Relaxed structures: InAs/Al0.375Ga0.625As0.1875Sb0.8125 on InAs(001)

Each layer is strained to the substrate's lattice, and an alloy is one quasirandom cell.

Bulk Al0.375Ga0.625As0.1875Sb0.8125, strained in its (001) plane (6 Al, 3 As, 10 Ga and 13 Sb atoms), relaxed in r2SCAN+rVV10:
32
Lattice="8.6069 0 0 0 8.6069 0 0 0 11.9967" pbc="T T T"
Ga 0.027 4.31 0.714
Ga 4.278 4.295 0.738
Al 0.114 8.604 0.843
Al 4.183 0.013 0.863
As 2.133 0.016 2.297
Sb 6.467 0.024 2.265
Sb 2.136 4.296 2.276
Sb 6.474 4.28 2.257
Ga 2.145 6.543 3.681
Al 2.052 2.054 3.763
Al 6.456 6.47 3.769
Al 6.573 2.132 3.867
As 0.044 2.111 5.258
Sb 4.278 2.123 5.25
Sb 0.039 6.479 5.254
Sb 4.26 6.491 5.256
Ga 0.03 4.206 6.648
Ga 4.284 4.303 6.725
Ga 4.199 0.008 6.828
Ga 0.095 0.08 6.752
As 2.133 0.02 8.223
Sb 6.465 0.011 8.216
Sb 2.139 4.286 8.221
Sb 6.475 4.298 8.21
Ga 2.132 6.547 9.636
Ga 2.149 2.061 9.661
Ga 6.471 6.474 9.74
Al 6.453 2.14 9.771
Sb 0.044 2.12 11.248
Sb 4.255 2.119 11.248
Sb 0.034 6.489 11.235
Sb 4.267 6.487 11.234

A superlattice of the two layers (11 Al, 29 As, 13 Ga, 24 In and 19 Sb atoms), relaxed in r2SCAN:
96
Lattice="8.6069 0 0 0 8.6069 0 0 0 36.2518" pbc="T T T"
In 8.605 0.082 0.718
In 0.029 4.214 0.687
In 4.307 0.015 0.816
In 4.271 4.29 0.783
As 6.479 4.283 2.236
As 2.126 0.021 2.286
As 6.483 0.021 2.289
As 2.123 4.279 2.293
In 2.147 2.148 3.838
In 6.459 2.166 3.817
In 6.481 6.442 3.775
In 2.124 6.457 3.791
As 4.308 2.155 5.34
As 4.307 6.453 5.287
As 8.602 6.452 5.339
As 8.601 2.155 5.352
In 4.303 4.317 6.848
In 4.305 8.594 6.843
In -0.001 4.307 6.869
In 8.604 8.605 6.865
As 2.157 4.308 8.381
As 6.45 4.308 8.381
As 2.156 8.604 8.381
As 6.449 8.604 8.38
In 2.154 2.155 9.907
In 6.453 2.152 9.902
In 2.152 6.454 9.913
In 6.453 6.456 9.907
As 4.307 2.156 11.43
As 8.603 2.156 11.431
As 4.307 6.453 11.432
As 8.602 6.453 11.431
In 4.303 0.001 12.948
In 4.32 4.305 12.961
In 8.59 4.307 12.965
In 0 8.605 12.953
As 2.155 4.31 14.459
As 6.451 4.308 14.521
As 2.155 8.603 14.47
As 6.451 8.604 14.472
In 6.454 2.129 16.018
In 2.151 2.162 15.972
In 2.166 6.447 15.993
In 6.443 6.48 16.034
As 0.022 2.14 17.529
As 4.28 2.137 17.536
As 0.02 6.472 17.532
As 4.284 6.469 17.585
Al 0.102 0.001 18.849
Ga 0.001 4.308 18.809
Al 4.197 0.025 18.89
Ga 4.303 4.279 18.851
As 2.129 0.023 20.305
Sb 6.474 0.029 20.301
Sb 2.131 4.288 20.338
Sb 6.477 4.277 20.37
Ga 2.143 6.558 21.709
Al 2.051 2.038 21.804
Al 6.458 6.493 21.827
Al 6.58 2.11 21.931
As 0.052 2.102 23.313
Sb 4.276 2.115 23.298
Sb 0.046 6.482 23.301
Sb 4.254 6.497 23.299
Ga 0.039 4.203 24.696
Ga 0.1 0.074 24.808
Ga 4.285 4.303 24.765
Ga 4.196 0.007 24.88
As 2.135 0.02 26.278
Sb 6.465 0.012 26.268
Sb 2.144 4.285 26.273
Sb 6.477 4.298 26.257
Ga 2.148 2.059 27.717
Ga 2.134 6.549 27.687
Al 6.453 2.142 27.824
Ga 6.473 6.475 27.792
Sb 0.044 2.116 29.304
Sb 4.254 2.114 29.303
Sb 0.038 6.492 29.289
Sb 4.267 6.489 29.287
Ga 0.039 4.311 30.76
Ga 4.265 4.294 30.781
Al 4.184 0.01 30.921
Al 0.111 8.602 30.903
Sb 6.465 0.02 32.333
Sb 2.136 4.295 32.341
Sb 6.471 4.279 32.273
As 2.132 0.016 32.359
Al 2.051 2.051 33.836
Al 6.448 6.441 33.808
Ga 2.149 6.547 33.756
Al 6.572 2.158 33.903
As 0.025 2.133 35.288
Sb 4.293 2.138 35.287
Sb 0.017 6.466 35.295
Sb 4.278 6.471 35.31
